Relaxed structures from a DFT study of the aqueous cleavage of the Si-O bond of Si(CH3)3-OSiH3 (a cluster model of a low-k organosilicate) by water (helped by HF); 3 further explicit waters

They can include metastable forms and fragments. Learned potentials proposed many of the starting structures.

The reactants' complex (3 C, 1 F, 21 H, 5 O and 2 Si atoms, singlet), relaxed in B3LYP-D4 in a continuum of water:
32
pbc="F F F"
C -0.25 1.624 -1.472
Si 1.036 1.143 -0.216
C 0.296 0.905 1.473
C 2.451 2.356 -0.187
O 1.653 -0.362 -0.686
Si 3.03 -0.907 -1.42
O -2.478 -1.545 -1.416
F -0.689 -2.742 1.986
O -3.228 0.324 0.418
O -0.202 -2.39 -0.315
O -2.768 -1.131 2.697
H 0.202 1.753 -2.469
H -0.729 2.576 -1.187
H -1.034 0.855 -1.544
H -0.147 1.848 1.833
H -0.499 0.143 1.451
H 1.061 0.585 2.199
H 2.917 2.458 -1.181
H 3.229 2.05 0.531
H 2.085 3.352 0.115
H 3.22 -0.234 -2.729
H 4.212 -0.642 -0.564
H 2.875 -2.365 -1.624
H -2.331 -1.099 -2.264
H -2.779 -0.83 -0.796
H -0.463 -2.574 0.967
H -2.564 1.03 0.386
H -3.051 -0.151 1.27
H 0.463 -1.672 -0.43
H -1.036 -2.068 -0.766
H -2.483 -0.583 3.444
H -1.997 -1.706 2.495

The products' complex (3 C, 1 F, 21 H, 5 O and 2 Si atoms, singlet), relaxed in B3LYP-D4 in a continuum of water:
32
pbc="F F F"
C -2.453 1.5 0.086
Si -1.141 0.744 1.175
C -1.899 -0.237 2.566
C 0.059 2.026 1.791
O 0.933 0.477 -2.048
Si 1.388 2.052 -2.291
O -1.23 -2.607 -0.649
F 0.912 -3.53 -2.067
O -0.207 -0.302 0.231
O 2.47 -1.756 -1.735
O 2.312 -1.184 0.902
H -1.996 2.043 -0.757
H -3.072 2.213 0.656
H -3.119 0.724 -0.326
H -2.519 0.413 3.206
H -2.544 -1.041 2.175
H -1.121 -0.697 3.197
H 0.527 2.573 0.956
H 0.861 1.563 2.389
H -0.458 2.764 2.427
H 1.985 2.109 -3.644
H 0.213 2.957 -2.214
H 2.387 2.484 -1.281
H 2.002 -0.932 -2.018
H -1.423 -3.227 0.071
H -0.495 -3.021 -1.155
H -0.627 -1.159 -0.067
H 0.476 0.236 -1.192
H 1.612 -2.752 -1.929
H 2.539 -1.639 -0.748
H 2.237 -1.937 1.508
H 1.388 -0.855 0.783
